Relaxed structures: AuSn4 with Pt on 1 of 4 Au sites and Al on 6 of 16 Sn sites

The cell and atoms relaxed within their starting symmetry. The learned potential PET-MAD chose the sites of any additives.

The crystal (Al6Au3PtSn10), relaxed in r2SCAN:
20
Lattice="6.4226 0.0311 0.0332 3.0792 8.3399 -0.0313 3.0763 -1.1438 8.2934" pbc="T T T"
Au 7.827 4.159 0.165
Sn 2.341 1.411 0.264
Sn 7.699 6.675 1.547
Sn 4.686 6.875 1.568
Al 3.533 4.091 1.699
Sn 5.946 1.135 2.699
Al 7.348 3.65 2.682
Al 3.07 1.273 3.071
Sn 5.357 5.02 4.112
Al 8.963 6.149 4.074
Pt 9.377 3.609 4.158
Au 7.85 -0.422 4.27
Al 7.751 1.995 5.291
Sn 3.919 -0.709 5.599
Sn 4.87 2.152 5.641
Sn 9.217 4.647 6.72
Al 10.302 7.398 6.675
Sn 6.248 4.726 7.047
Sn 8.392 1.734 8.143
Au 9.281 -1.005 8.279
